Relaxed structures from a DFT study of V on Si's site at the Lomer edge dislocation in Si (Fd-3m)

They can include metastable forms and reference structures, such as a clean host or a free molecule. Learned potentials proposed many of the starting structures, and made any amorphous part.

The defect in the dipole's cell (Si559V, net moment 3 μB), relaxed in r2SCAN:
560
Lattice="19.118 -19.3038 -1.9265 19.1181 19.3038 1.9234 0 0 15.3992" pbc="T T T"
Si 19.191 -17.242 -0.004
Si 21.209 -15.861 -0.004
Si 17.38 -15.837 -0.004
Si 15.881 -11.675 -0.006
Si 19.619 -11.734 -0.005
Si 23.464 -11.728 -0.005
Si 12.102 -11.567 -0.013
Si 25.446 -10.365 -0.004
Si 14.029 -10.298 -0.009
Si 17.774 -10.313 -0.005
Si 21.545 -10.341 -0.005
Si 8.273 -6.469 -0.005
Si 12.108 -6.478 -0.007
Si 15.828 -6.302 -0.004
Si 19.541 -6.175 -0.008
Si 23.404 -6.157 -0.005
Si 27.357 -6.032 -0.004
Si 31.279 -6.034 -0.003
Si 10.193 -5.234 -0.004
Si 6.492 -5.016 -0.003
Si 13.893 -5.025 -0.004
Si 17.584 -4.805 -0.005
Si 21.411 -4.784 -0.009
Si 25.298 -4.732 -0.004
Si 33.337 -4.732 -0.003
Si 29.322 -4.572 -0.002
Si 9.01 -1.235 -0.002
Si 11.395 -1.237 -0.003
Si 5.41 -0.759 -0.002
Si 15.002 -0.757 -0.004
Si 1.535 -0.701 -0.002
Si 18.905 -0.675 -0.021
Si 35.895 -0.658 -0.005
Si 22.815 -0.602 -0.005
Si 26.713 -0.578 0.027
Si 31.95 -0.537 -0.005
Si 18.845 -18.586 1.922
Si 17.571 -14.479 1.921
Si 21.389 -14.49 1.921
Si 19.524 -13.101 1.921
Si 23.392 -13.131 1.921
Si 15.819 -12.985 1.922
Si 10.17 -9.042 1.901
Si 14.039 -9.011 1.917
Si 17.781 -8.973 1.918
Si 21.549 -8.948 1.919
Si 25.449 -8.93 1.921
Si 29.314 -8.925 1.921
Si 12.103 -7.766 1.911
Si 8.262 -7.743 1.921
Si 15.885 -7.62 1.919
Si 23.469 -7.563 1.919
Si 19.628 -7.549 1.917
Si 27.377 -7.481 1.921
Si 10.199 -3.988 1.921
Si 6.587 -3.715 1.922
Si 13.807 -3.724 1.922
Si 17.407 -3.439 1.913
Si 21.24 -3.404 1.909
Si 25.185 -3.337 1.923
Si 33.462 -3.333 1.921
Si 29.331 -3.121 1.931
Si 8.511 -2.472 1.921
Si 11.888 -2.473 1.922
Si 4.988 -2.093 1.923
Si 15.408 -2.097 1.921
Si 19.222 -2.026 1.912
Si 23.093 -1.988 1.923
Si 35.567 -2.012 1.92
Si 27.095 -1.914 1.942
Si 31.568 -1.888 1.922
Si 7.938 1.9 1.923
Si 12.457 1.899 1.922
Si 3.934 2.028 1.923
Si 16.463 2.027 1.922
Si 20.329 2.076 1.926
Si 24.121 2.081 1.943
Si 34.51 2.106 1.919
Si 27.607 2.473 1.914
Si 30.99 2.484 1.918
Si 10.196 3.114 1.922
Si 6.041 3.348 1.923
Si 14.351 3.347 1.922
Si 18.301 3.447 1.922
Si 22.139 3.475 1.917
Si 25.688 3.729 1.916
Si 32.912 3.729 1.92
Si 29.294 3.99 1.917
Si 8.256 7.487 1.922
Si 12.132 7.487 1.923
Si 16.038 7.578 1.924
Si 19.864 7.596 1.939
Si 23.618 7.63 1.921
Si 27.326 7.676 1.873
Si 10.194 8.929 1.922
Si 14.057 8.939 1.923
Si 17.944 8.98 1.931
Si 21.726 8.991 1.92
Si 25.456 9.014 1.92
Si 29.264 8.964 1.896
Si 23.682 13.001 1.92
Si 16.11 13.146 1.924
Si 19.976 13.117 1.922
Si 18.112 14.506 1.922
Si 21.929 14.495 1.922
Si 19.193 -17.242 3.847
Si 21.211 -15.86 3.846
Si 17.383 -15.835 3.846
Si 15.89 -11.67 3.847
Si 19.623 -11.733 3.846
Si 23.465 -11.727 3.846
Si 12.118 -11.555 3.848
Si 25.447 -10.366 3.846
Si 14.042 -10.289 3.848
Si 17.781 -10.307 3.847
Si 21.547 -10.339 3.846
Si 8.277 -6.47 3.847
Si 12.099 -6.495 3.846
Si 15.826 -6.303 3.843
Si 19.537 -6.178 3.839
Si 23.399 -6.162 3.845
Si 27.355 -6.034 3.846
Si 31.281 -6.038 3.849
Si 10.196 -5.234 3.847
Si 6.495 -5.018 3.847
Si 13.885 -5.036 3.846
Si 17.582 -4.803 3.841
Si 21.407 -4.788 3.838
Si 25.292 -4.738 3.847
Si 33.335 -4.73 3.846
Si 9.006 -1.239 3.847
Si 11.389 -1.241 3.848
Si 5.41 -0.759 3.848
Si 14.982 -0.763 3.846
Si 1.537 -0.702 3.848
Si 18.859 -0.699 3.846
Si 35.899 -0.659 3.845
Si 31.957 -0.536 3.846
Si 7.546 0.549 3.848
Si 12.847 0.548 3.847
Si 3.602 0.674 3.848
Si 16.79 0.672 3.847
Si 20.667 0.722 3.847
Si 34.091 0.774 3.845
Si 28.118 1.252 3.843
Si 30.499 1.253 3.845
Si 10.195 4.575 3.847
Si 6.167 4.746 3.847
Si 14.223 4.744 3.847
Si 18.117 4.816 3.848
Si 21.933 4.827 3.844
Si 25.602 5.025 3.845
Si 33.009 5.031 3.845
Si 29.301 5.238 3.842
Si 8.231 6.038 3.847
Si 12.158 6.038 3.847
Si 16.114 6.173 3.847
Si 19.979 6.207 3.847
Si 23.683 6.322 3.848
Si 27.38 6.472 3.844
Si 31.221 6.474 3.844
Si 21.726 10.329 3.845
Si 25.459 10.299 3.845
Si 14.06 10.373 3.848
Si 23.616 11.688 3.845
Si 12.134 11.822 3.848
Si 19.88 11.75 3.847
Si 18.291 15.877 3.847
Si 22.118 15.851 3.847
Si 20.308 17.258 3.846
Si 29.323 -4.579 3.851
Si 22.731 -0.655 3.854
Si 26.676 -0.547 3.851
Si 24.541 0.767 3.865
Si 17.951 10.364 3.854
Si 16.034 11.747 3.851
Si 18.845 -18.586 5.772
Si 17.572 -14.479 5.772
Si 21.389 -14.49 5.771
Si 19.525 -13.1 5.771
Si 23.392 -13.13 5.771
Si 15.819 -12.984 5.772
Si 10.171 -9.041 5.794
Si 14.042 -9.006 5.777
Si 17.783 -8.968 5.773
Si 21.548 -8.947 5.771
Si 25.448 -8.931 5.771
Si 29.314 -8.925 5.771
Si 12.105 -7.764 5.784
Si 8.263 -7.742 5.774
Si 15.889 -7.613 5.774
Si 23.468 -7.564 5.771
Si 19.631 -7.543 5.772
Si 27.376 -7.482 5.771
Si 10.196 -3.989 5.773
Si 6.585 -3.716 5.772
Si 13.802 -3.727 5.77
Si 17.393 -3.452 5.771
Si 21.22 -3.43 5.771
Si 25.171 -3.34 5.77
Si 33.462 -3.334 5.771
Si 29.321 -3.113 5.771
Si 8.508 -2.473 5.772
Si 11.885 -2.475 5.773
Si 4.987 -2.093 5.773
Si 15.4 -2.101 5.771
Si 19.204 -2.046 5.771
Si 23.065 -2.023 5.771
Si 35.567 -2.012 5.77
Si 27.069 -1.896 5.771
Si 31.567 -1.888 5.771
Si 7.938 1.9 5.772
Si 12.453 1.898 5.772
Si 3.935 2.028 5.773
Si 16.456 2.026 5.772
Si 20.316 2.067 5.772
Si 24.104 2.104 5.772
Si 34.514 2.108 5.77
Si 27.618 2.48 5.77
Si 30.996 2.485 5.771
Si 10.195 3.114 5.772
Si 6.042 3.348 5.772
Si 14.348 3.346 5.772
Si 18.295 3.444 5.772
Si 22.122 3.474 5.772
Si 25.697 3.726 5.771
Si 32.917 3.731 5.771
Si 29.304 3.998 5.771
Si 8.257 7.486 5.772
Si 12.133 7.486 5.772
Si 16.041 7.575 5.772
Si 19.881 7.572 5.772
Si 23.612 7.634 5.771
Si 27.372 7.747 5.771
Si 10.195 8.928 5.772
Si 14.06 8.937 5.772
Si 17.956 8.966 5.772
Si 21.724 8.996 5.771
Si 25.456 9.019 5.771
Si 29.302 9.011 5.771
Si 23.684 13 5.771
Si 19.978 13.117 5.772
Si 16.108 13.15 5.772
Si 18.113 14.506 5.772
Si 21.931 14.494 5.771
Si 19.191 -17.242 7.697
Si 21.209 -15.861 7.696
Si 17.38 -15.836 7.697
Si 15.883 -11.672 7.699
Si 19.619 -11.733 7.697
Si 23.464 -11.728 7.696
Si 12.103 -11.565 7.707
Si 25.446 -10.366 7.696
Si 14.03 -10.295 7.702
Si 17.776 -10.308 7.698
Si 21.545 -10.339 7.697
Si 8.273 -6.469 7.701
Si 12.108 -6.477 7.702
Si 15.83 -6.298 7.702
Si 19.538 -6.176 7.703
Si 23.4 -6.161 7.696
Si 27.356 -6.034 7.695
Si 31.281 -6.038 7.692
Si 10.193 -5.234 7.7
Si 6.492 -5.016 7.699
Si 13.894 -5.023 7.701
Si 17.585 -4.8 7.703
Si 21.408 -4.788 7.704
Si 25.293 -4.738 7.694
Si 33.337 -4.733 7.695
Si 29.323 -4.579 7.691
Si 9.006 -1.238 7.697
Si 11.389 -1.24 7.698
Si 5.41 -0.759 7.698
Si 14.982 -0.763 7.696
Si 1.537 -0.702 7.698
Si 18.859 -0.699 7.697
Si 22.732 -0.655 7.688
Si 35.899 -0.659 7.695
Si 26.677 -0.547 7.691
Si 31.957 -0.536 7.695
Si 7.546 0.549 7.697
Si 12.847 0.548 7.697
Si 3.602 0.674 7.698
Si 16.79 0.672 7.696
Si 20.668 0.722 7.696
Si 24.541 0.767 7.679
Si 34.091 0.774 7.695
Si 28.119 1.252 7.697
Si 30.499 1.253 7.697
Si 10.195 4.575 7.698
Si 6.167 4.746 7.697
Si 14.223 4.744 7.698
Si 18.117 4.816 7.697
Si 21.934 4.827 7.7
Si 25.602 5.025 7.696
Si 33.009 5.031 7.696
Si 29.301 5.238 7.7
Si 8.231 6.038 7.697
Si 12.158 6.038 7.698
Si 16.113 6.173 7.697
Si 19.979 6.207 7.697
Si 23.683 6.322 7.695
Si 27.38 6.473 7.699
Si 31.221 6.474 7.698
Si 21.726 10.329 7.698
Si 25.459 10.299 7.698
Si 14.062 10.37 7.697
Si 17.951 10.365 7.691
Si 16.034 11.747 7.694
Si 23.616 11.688 7.698
Si 12.136 11.817 7.697
Si 19.88 11.75 7.697
Si 18.291 15.876 7.697
Si 22.118 15.851 7.697
Si 20.308 17.258 7.696
Si 18.84 -18.587 9.622
Si 17.56 -14.48 9.622
Si 21.384 -14.49 9.621
Si 19.517 -13.102 9.622
Si 23.388 -13.131 9.621
Si 15.805 -12.987 9.622
Si 10.173 -9.032 9.629
Si 14.041 -9.007 9.624
Si 17.781 -8.972 9.624
Si 21.549 -8.948 9.622
Si 25.449 -8.93 9.621
Si 29.314 -8.924 9.62
Si 12.108 -7.759 9.625
Si 8.256 -7.746 9.625
Si 15.888 -7.617 9.624
Si 23.47 -7.563 9.622
Si 19.629 -7.549 9.625
Si 27.377 -7.481 9.621
Si 10.198 -3.986 9.623
Si 6.586 -3.713 9.624
Si 13.81 -3.717 9.625
Si 17.408 -3.437 9.63
Si 21.24 -3.404 9.634
Si 25.186 -3.337 9.618
Si 33.463 -3.335 9.62
Si 29.331 -3.122 9.611
Si 8.51 -2.47 9.623
Si 11.888 -2.472 9.624
Si 4.987 -2.092 9.623
Si 15.411 -2.092 9.624
Si 19.223 -2.025 9.632
Si 23.093 -1.989 9.619
Si 35.567 -2.012 9.62
Si 27.097 -1.915 9.599
Si 31.569 -1.889 9.619
Si 7.938 1.901 9.622
Si 12.457 1.899 9.623
Si 3.934 2.028 9.623
Si 16.463 2.027 9.622
Si 20.329 2.077 9.617
Si 24.122 2.081 9.601
Si 34.51 2.106 9.621
Si 27.607 2.473 9.627
Si 30.991 2.485 9.623
Si 10.196 3.114 9.623
Si 6.041 3.348 9.622
Si 14.352 3.347 9.623
Si 18.301 3.447 9.622
Si 22.14 3.475 9.628
Si 25.689 3.729 9.625
Si 32.913 3.729 9.621
Si 29.295 3.99 9.625
Si 8.256 7.487 9.623
Si 12.131 7.486 9.622
Si 16.039 7.577 9.621
Si 19.864 7.596 9.605
Si 23.619 7.63 9.622
Si 10.193 8.929 9.622
Si 14.058 8.937 9.623
Si 17.944 8.98 9.614
Si 21.727 8.991 9.623
Si 25.456 9.014 9.622
Si 29.264 8.965 9.646
Si 23.682 13.001 9.623
Si 16.11 13.146 9.621
Si 19.976 13.118 9.622
Si 18.112 14.506 9.622
Si 21.929 14.495 9.622
Si 27.326 7.676 9.67
Si 19.174 -17.24 11.546
Si 21.2 -15.861 11.546
Si 17.356 -15.837 11.546
Si 15.883 -11.674 11.547
Si 19.619 -11.734 11.546
Si 23.464 -11.728 11.546
Si 12.106 -11.561 11.547
Si 25.446 -10.365 11.546
Si 14.033 -10.295 11.547
Si 17.775 -10.312 11.547
Si 21.546 -10.341 11.546
Si 8.272 -6.468 11.548
Si 12.107 -6.477 11.547
Si 15.828 -6.301 11.548
Si 19.541 -6.175 11.55
Si 23.404 -6.157 11.546
Si 27.357 -6.032 11.545
Si 31.279 -6.034 11.545
Si 10.193 -5.233 11.548
Si 6.492 -5.016 11.548
Si 13.893 -5.025 11.548
Si 17.584 -4.805 11.548
Si 25.298 -4.732 11.545
Si 33.337 -4.732 11.545
Si 29.322 -4.573 11.544
Si 9.01 -1.234 11.547
Si 11.395 -1.236 11.548
Si 5.409 -0.758 11.548
Si 15.003 -0.754 11.549
Si 1.535 -0.701 11.548
Si 35.895 -0.658 11.546
Si 22.817 -0.601 11.546
Si 26.716 -0.579 11.515
Si 31.95 -0.538 11.546
Si 7.546 0.55 11.548
Si 12.859 0.55 11.548
Si 3.6 0.674 11.548
Si 16.818 0.682 11.55
Si 24.699 0.823 11.528
Si 34.082 0.771 11.544
Si 30.491 1.251 11.547
Si 10.194 4.576 11.547
Si 6.165 4.746 11.547
Si 14.221 4.746 11.547
Si 18.114 4.825 11.541
Si 21.883 4.888 11.513
Si 32.991 5.03 11.547
Si 8.229 6.038 11.548
Si 12.156 6.039 11.547
Si 16.107 6.176 11.549
Si 19.945 6.248 11.528
Si 23.69 6.306 11.538
Si 21.723 10.328 11.547
Si 14.059 10.374 11.546
Si 17.952 10.362 11.545
Si 16.035 11.745 11.546
Si 23.613 11.687 11.547
Si 12.133 11.822 11.546
Si 19.879 11.75 11.546
Si 18.29 15.877 11.547
Si 22.117 15.852 11.547
Si 20.307 17.259 11.546
Si 21.411 -4.785 11.551
Si 18.906 -0.674 11.565
Si 20.729 0.761 11.554
Si 28.119 1.242 11.555
Si 29.26 5.219 11.561
Si 27.276 6.35 11.594
Si 31.189 6.458 11.554
Si 25.452 10.294 11.55
Si 25.488 4.83 11.666
Si 18.841 -18.587 13.471
Si 17.56 -14.481 13.47
Si 21.384 -14.49 13.47
Si 19.517 -13.103 13.47
Si 23.389 -13.132 13.47
Si 15.805 -12.989 13.47
Si 10.173 -9.032 13.465
Si 14.041 -9.008 13.47
Si 17.781 -8.973 13.471
Si 21.55 -8.948 13.47
Si 25.45 -8.929 13.47
Si 29.314 -8.924 13.471
Si 12.107 -7.76 13.469
Si 8.256 -7.746 13.47
Si 15.888 -7.618 13.471
Si 19.629 -7.55 13.471
Si 23.471 -7.562 13.47
Si 27.378 -7.479 13.47
Si 10.198 -3.986 13.472
Si 6.588 -3.713 13.472
Si 13.81 -3.719 13.472
Si 17.405 -3.445 13.471
Si 21.246 -3.398 13.47
Si 25.196 -3.331 13.47
Si 33.463 -3.336 13.471
Si 29.326 -3.114 13.471
Si 8.512 -2.469 13.472
Si 11.889 -2.472 13.472
Si 4.987 -2.092 13.473
Si 15.412 -2.095 13.471
Si 19.223 -2.04 13.471
Si 23.105 -1.983 13.47
Si 35.566 -2.014 13.47
Si 27.091 -1.893 13.471
Si 31.568 -1.891 13.47
V 23.262 1.398 13.468
Si 7.938 1.901 13.472
Si 12.469 1.901 13.472
Si 3.928 2.029 13.473
Si 16.498 2.036 13.473
Si 20.435 2.146 13.472
Si 34.473 2.111 13.47
Si 27.43 2.429 13.47
Si 30.919 2.503 13.47
Si 10.2 3.115 13.472
Si 25.2 3.219 13.471
Si 6.039 3.348 13.472
Si 14.368 3.352 13.472
Si 18.34 3.469 13.473
Si 22.22 3.671 13.472
Si 32.863 3.73 13.469
Si 29.154 3.95 13.47
Si 8.256 7.487 13.472
Si 12.131 7.487 13.472
Si 16.036 7.58 13.472
Si 19.868 7.588 13.472
Si 23.603 7.612 13.471
Si 27.34 7.694 13.471
Si 10.193 8.93 13.472
Si 14.056 8.94 13.472
Si 17.947 8.976 13.472
Si 21.725 8.991 13.471
Si 25.445 9.001 13.471
Si 29.274 8.977 13.471
Si 23.681 13.001 13.471
Si 16.11 13.146 13.472
Si 19.976 13.117 13.472
Si 18.112 14.506 13.472
Si 21.928 14.495 13.471
Si 25.488 4.831 15.274
Si 27.275 6.35 15.348
Si 7.546 0.55 15.397
Si 12.859 0.55 15.397
Si 3.6 0.674 15.398
Si 16.817 0.68 15.395
Si 20.728 0.76 15.389
Si 24.696 0.825 15.414
Si 34.082 0.771 15.395
Si 28.117 1.242 15.384
Si 30.491 1.251 15.393
Si 10.194 4.576 15.397
Si 6.165 4.746 15.397
Si 14.221 4.746 15.398
Si 18.115 4.826 15.403
Si 21.883 4.888 15.43
Si 32.99 5.028 15.393
Si 29.26 5.218 15.379
Si 8.229 6.039 15.397
Si 12.156 6.039 15.397
Si 16.107 6.177 15.396
Si 19.946 6.248 15.416
Si 23.69 6.306 15.404
Si 31.189 6.457 15.386
Si 21.723 10.328 15.395
Si 25.452 10.293 15.392
Si 14.059 10.374 15.398
Si 17.952 10.362 15.399
Si 16.035 11.745 15.398
Si 23.613 11.687 15.395
Si 12.133 11.823 15.397
Si 19.879 11.75 15.397
Si 18.29 15.876 15.397
Si 22.118 15.851 15.396
Si 20.307 17.258 15.396
